Relaxed structures: PdTl2F6

In PdTl2F6, every Tl atom was replaced by Al, Ga or In. Each began in the structure of PdTl2F6, and the atoms and the lattice relaxed within its symmetry.

PdTl2F6 (Fm-3m), relaxed in r2SCAN (our DFT code):
{"group": "Fm-3m", "cell": {"a": 8.546}, "sites": [["F", "24e", 0, 0, 0.2245], ["Pd", "4a", 0, 0, 0], ["Tl", "8c", 0.25, 0.25, 0.25]]}

PdTl2F6 (Fm-3m), relaxed in LDA (GPAW):
{"group": "Fm-3m", "cell": {"a": 8.226}, "sites": [["F", "24e", 0, 0, 0.2307], ["Pd", "4a", 0, 0, 0], ["Tl", "8c", 0.25, 0.25, 0.25]]}

PdAl2F6 (Fm-3m), unstable to distortion according to a learned potential, relaxed in PBEsol (our DFT code) (doubtful: two programs disagree under PBEsol):
{"group": "Fm-3m", "cell": {"a": 8.196}, "sites": [["Al", "8c", 0.25, 0.25, 0.25], ["F", "24e", 0, 0, 0.234], ["Pd", "4a", 0, 0, 0]]}

PdAl2F6 (Fm-3m), unstable to distortion according to a learned potential, relaxed in LDA (GPAW):
{"group": "Fm-3m", "cell": {"a": 7.701}, "sites": [["Al", "8c", 0.25, 0.25, 0.25], ["F", "24e", 0, 0, 0.2533], ["Pd", "4a", 0, 0, 0]]}

PdGa2F6 (Fm-3m), unstable to distortion according to a learned potential, relaxed in PBEsol (our DFT code):
{"group": "Fm-3m", "cell": {"a": 8.144}, "sites": [["F", "24e", 0, 0, 0.2351], ["Ga", "8c", 0.25, 0.25, 0.25], ["Pd", "4a", 0, 0, 0]]}

PdGa2F6 (Fm-3m), unstable to distortion according to a learned potential, relaxed in LDA (GPAW):
{"group": "Fm-3m", "cell": {"a": 7.841}, "sites": [["F", "24e", 0, 0, 0.2417], ["Ga", "8c", 0.25, 0.25, 0.25], ["Pd", "4a", 0, 0, 0]]}

PdIn2F6 (Fm-3m), unstable to distortion according to a learned potential, relaxed in PBEsol (our DFT code):
{"group": "Fm-3m", "cell": {"a": 8.493}, "sites": [["F", "24e", 0, 0, 0.2258], ["In", "8c", 0.25, 0.25, 0.25], ["Pd", "4a", 0, 0, 0]]}

PdIn2F6 (Fm-3m), unstable to distortion according to a learned potential, relaxed in LDA (GPAW):
{"group": "Fm-3m", "cell": {"a": 8.204}, "sites": [["F", "24e", 0, 0, 0.2315], ["In", "8c", 0.25, 0.25, 0.25], ["Pd", "4a", 0, 0, 0]]}

PdAl2F6 (Fm-3m), held on the lattice of PdTl2F6, relaxed in r2SCAN (our DFT code):
{"group": "Fm-3m", "cell": {"a": 8.546}, "sites": [["Al", "8c", 0.25, 0.25, 0.25], ["F", "24e", 0, 0, 0.2246], ["Pd", "4a", 0, 0, 0]]}

PdAl2F6 (Fm-3m), held on the lattice of PdTl2F6, relaxed in PBEsol (our DFT code):
{"group": "Fm-3m", "cell": {"a": 8.53}, "sites": [["Al", "8c", 0.25, 0.25, 0.25], ["F", "24e", 0, 0, 0.225], ["Pd", "4a", 0, 0, 0]]}

PdAl2F6 (Fm-3m), held on the lattice of PdTl2F6, relaxed in LDA (GPAW):
{"group": "Fm-3m", "cell": {"a": 8.226}, "sites": [["Al", "8c", 0.25, 0.25, 0.25], ["F", "24e", 0, 0, 0.2311], ["Pd", "4a", 0, 0, 0]]}
